Relaxed structures: I41md NbP(001) on P2/c NiWO4(010)

4 cells of NbP(001) on 1 of NiWO4(010), with [1-10] along [001]; the film is strained by +3.7% and −3.4% in the plane and +0.1% along its normal. The learned potential PET-MAD placed the film on the substrate, for up to three pairs of terminations. DFT then relaxed up to 6 Å on each side of the interface, with the rest of the substrate held and the rest of the film rigid, and the same atoms of each slab alone.

The interface (20 Nb, 16 Ni, 64 O, 20 P and 16 W atoms), relaxed in r2SCAN+rVV10:
136
Lattice="4.89 0 0 -0.0401 9.1138 0 0 0 50.4" pbc="T T F"
O 4.546 1.177 7.298
O 2.77 3.378 7.296
O 4.526 5.735 7.297
O 2.751 7.935 7.296
Ni 1.202 4.556 7.801
Ni 1.182 9.112 7.801
W 3.656 2.277 8.377
W 3.636 6.834 8.377
O 2.158 1.258 8.901
O 0.262 3.3 8.902
O 2.138 5.814 8.902
O 0.242 7.858 8.902
O 4.588 1.259 10.085
O 2.721 3.3 10.081
O 4.567 5.817 10.086
O 2.701 7.857 10.082
W 1.211 2.278 10.552
W 1.191 6.835 10.552
Ni 3.646 4.554 11.4
Ni 3.626 9.111 11.4
O 1.974 1.113 11.668
O 0.451 3.445 11.668
O 1.954 5.67 11.667
O 0.43 8.002 11.668
O 4.423 1.094 13.084
O 2.892 3.463 13.084
O 4.403 5.651 13.084
O 2.871 8.02 13.084
Ni 1.222 0 13.286
Ni 1.202 4.557 13.286
W 3.657 2.278 14.209
W 3.637 6.835 14.209
O 2.094 1.265 14.61
O 0.332 3.292 14.61
O 2.073 5.822 14.61
O 0.311 7.849 14.61
O 4.538 1.265 15.831
O 2.776 3.292 15.831
O 4.518 5.822 15.831
O 2.756 7.849 15.831
W 1.212 2.278 16.233
W 1.192 6.835 16.233
Ni 3.667 0 17.155
Ni 3.647 4.557 17.155
O 1.978 1.094 17.358
O 0.447 3.463 17.358
O 1.958 5.651 17.358
O 0.427 8.02 17.358
O 4.423 1.094 18.717
O 2.892 3.463 18.717
O 4.403 5.651 18.717
O 2.871 8.02 18.717
Ni 1.222 0 18.92
Ni 1.202 4.557 18.92
W 3.657 2.278 19.842
W 3.637 6.835 19.842
O 2.094 1.265 20.244
O 0.332 3.292 20.244
O 2.073 5.822 20.244
O 0.311 7.849 20.244
O 4.538 1.265 21.465
O 2.776 3.292 21.465
O 4.518 5.822 21.465
O 2.756 7.849 21.465
W 1.212 2.278 21.867
W 1.192 6.835 21.867
Ni 3.667 0 22.789
Ni 3.647 4.557 22.789
O 1.978 1.094 22.991
O 0.447 3.463 22.991
O 1.958 5.651 22.991
O 0.427 8.02 22.991
O 4.425 1.103 24.374
O 2.891 3.456 24.374
O 4.404 5.659 24.374
O 2.871 8.013 24.374
Ni 1.223 0.001 24.559
Ni 1.203 4.557 24.559
W 3.659 2.28 25.501
W 3.638 6.836 25.501
O 2.1 1.244 25.919
O 0.327 3.315 25.92
O 2.08 5.801 25.919
O 0.306 7.871 25.92
O 4.552 1.256 27.116
O 2.765 3.301 27.117
O 4.532 5.813 27.116
O 2.745 7.858 27.117
W 1.214 2.278 27.472
W 1.194 6.835 27.472
Ni 3.669 0.001 28.472
Ni 3.649 4.557 28.472
O 2.027 1.15 28.721
O 0.399 3.405 28.723
O 2.007 5.707 28.721
O 0.379 7.962 28.723
Nb 2.585 1.151 30.691
Nb 4.72 3.378 30.689
Nb 2.565 5.708 30.691
Nb 4.7 7.935 30.689
P 0.089 1.099 31.597
P 2.326 3.431 31.597
P 0.069 5.656 31.597
P 2.306 7.988 31.597
Nb 1.208 2.264 33.523
Nb 3.643 4.542 33.523
Nb 1.188 6.82 33.523
Nb 3.623 9.099 33.523
P 3.653 2.264 34.472
P 1.198 4.542 34.489
P 3.633 6.821 34.472
P 1.178 9.099 34.489
Nb 4.88 1.124 36.38
Nb 2.426 3.403 36.38
Nb 4.861 5.681 36.38
Nb 2.405 7.96 36.38
P 2.438 1.124 37.332
P 4.873 3.402 37.332
P 2.418 5.681 37.332
P 4.853 7.959 37.332
Nb 3.659 2.261 39.216
Nb 1.204 4.539 39.216
Nb 3.639 6.817 39.216
Nb 1.184 9.096 39.216
P 1.217 2.261 40.19
P 3.652 4.539 40.19
P 1.197 6.818 40.19
P 3.632 9.096 40.19
Nb 2.445 1.122 42.115
Nb -0.01 3.4 42.115
Nb 2.425 5.679 42.115
Nb -0.03 7.957 42.115
P -0.001 1.121 43.025
P 2.434 3.4 43.025
P -0.021 5.678 43.025
P 2.414 7.957 43.025

The slab of P2/c NiWO4(010) alone (16 Ni, 64 O and 16 W atoms), relaxed in r2SCAN+rVV10:
96
Lattice="4.89 0 0 -0.0401 9.1138 0 0 0 34.56" pbc="T T F"
O 4.546 1.177 6.541
O 2.77 3.378 6.539
O 4.526 5.735 6.539
O 2.751 7.935 6.538
Ni 1.202 4.556 7.043
Ni 1.182 9.112 7.043
W 3.656 2.277 7.62
W 3.636 6.834 7.62
O 2.158 1.258 8.144
O 0.262 3.3 8.144
O 2.138 5.814 8.145
O 0.242 7.858 8.145
O 4.588 1.259 9.328
O 2.721 3.3 9.323
O 4.567 5.817 9.328
O 2.701 7.857 9.325
W 1.211 2.278 9.794
W 1.191 6.835 9.795
Ni 3.646 4.554 10.642
Ni 3.626 9.111 10.643
O 1.974 1.113 10.91
O 0.451 3.445 10.911
O 1.954 5.67 10.91
O 0.43 8.002 10.911
O 4.423 1.094 12.326
O 2.892 3.463 12.326
O 4.403 5.651 12.326
O 2.871 8.02 12.326
Ni 1.222 0 12.529
Ni 1.202 4.557 12.529
W 3.657 2.278 13.451
W 3.637 6.835 13.451
O 2.094 1.265 13.853
O 0.332 3.292 13.853
O 2.073 5.822 13.853
O 0.311 7.849 13.853
O 4.538 1.265 15.074
O 2.776 3.292 15.074
O 4.518 5.822 15.074
O 2.756 7.849 15.074
W 1.212 2.278 15.476
W 1.192 6.835 15.476
Ni 3.667 0 16.398
Ni 3.647 4.557 16.398
O 1.978 1.094 16.601
O 0.447 3.463 16.601
O 1.958 5.651 16.601
O 0.427 8.02 16.601
O 4.423 1.094 17.96
O 2.892 3.463 17.96
O 4.403 5.651 17.96
O 2.871 8.02 17.96
Ni 1.222 0 18.162
Ni 1.202 4.557 18.162
W 3.657 2.278 19.085
W 3.637 6.835 19.085
O 2.094 1.265 19.486
O 0.332 3.292 19.486
O 2.073 5.822 19.486
O 0.311 7.849 19.486
O 4.538 1.265 20.707
O 2.776 3.292 20.707
O 4.518 5.822 20.707
O 2.756 7.849 20.707
W 1.212 2.278 21.109
W 1.192 6.835 21.109
Ni 3.667 0 22.032
Ni 3.647 4.557 22.032
O 1.978 1.094 22.234
O 0.447 3.463 22.234
O 1.958 5.651 22.234
O 0.427 8.02 22.234
O 4.424 1.097 23.608
O 2.892 3.46 23.608
O 4.404 5.654 23.608
O 2.872 8.017 23.608
Ni 1.223 0 23.824
Ni 1.203 4.557 23.824
W 3.658 2.279 24.728
W 3.638 6.835 24.728
O 2.109 1.275 25.158
O 0.317 3.283 25.158
O 2.089 5.832 25.159
O 0.296 7.84 25.159
O 4.569 1.242 26.366
O 2.747 3.316 26.366
O 4.548 5.798 26.366
O 2.727 7.873 26.366
W 1.213 2.279 26.844
W 1.193 6.836 26.844
Ni 3.668 0 27.529
Ni 3.648 4.557 27.529
O 2.102 1.157 27.909
O 0.323 3.4 27.91
O 2.082 5.714 27.909
O 0.303 7.957 27.909

The strained slab of I41md NbP(001) alone (20 Nb and 20 P atoms), relaxed in r2SCAN+rVV10:
40
Lattice="4.89 0 0 -0.0401 9.1138 0 0 0 25.6" pbc="T T F"
Nb 2.435 1.126 6.643
Nb 4.873 3.406 6.642
Nb 2.415 5.683 6.642
Nb 4.853 7.963 6.642
P 4.88 1.127 7.466
P 2.427 3.405 7.466
P 4.86 5.684 7.466
P 2.407 7.961 7.466
Nb 1.209 2.266 9.37
Nb 3.644 4.544 9.37
Nb 1.189 6.823 9.37
Nb 3.624 9.101 9.37
P 3.654 2.266 10.335
P 1.199 4.544 10.335
P 3.634 6.823 10.335
P 1.179 9.101 10.335
Nb 4.881 1.127 12.225
Nb 2.426 3.405 12.225
Nb 4.861 5.684 12.225
Nb 2.406 7.962 12.225
P 2.439 1.126 13.177
P 4.874 3.405 13.177
P 2.419 5.683 13.177
P 4.854 7.962 13.177
Nb 3.66 2.263 15.06
Nb 1.205 4.542 15.06
Nb 3.64 6.82 15.06
Nb 1.185 9.098 15.06
P 1.218 2.264 16.034
P 3.653 4.542 16.034
P 1.198 6.82 16.034
P 3.632 9.099 16.034
Nb 2.446 1.124 17.96
Nb -0.009 3.403 17.96
Nb 2.426 5.681 17.96
Nb -0.029 7.96 17.96
P 0 1.124 18.87
P 2.435 3.402 18.87
P -0.02 5.681 18.87
P 2.415 7.959 18.87
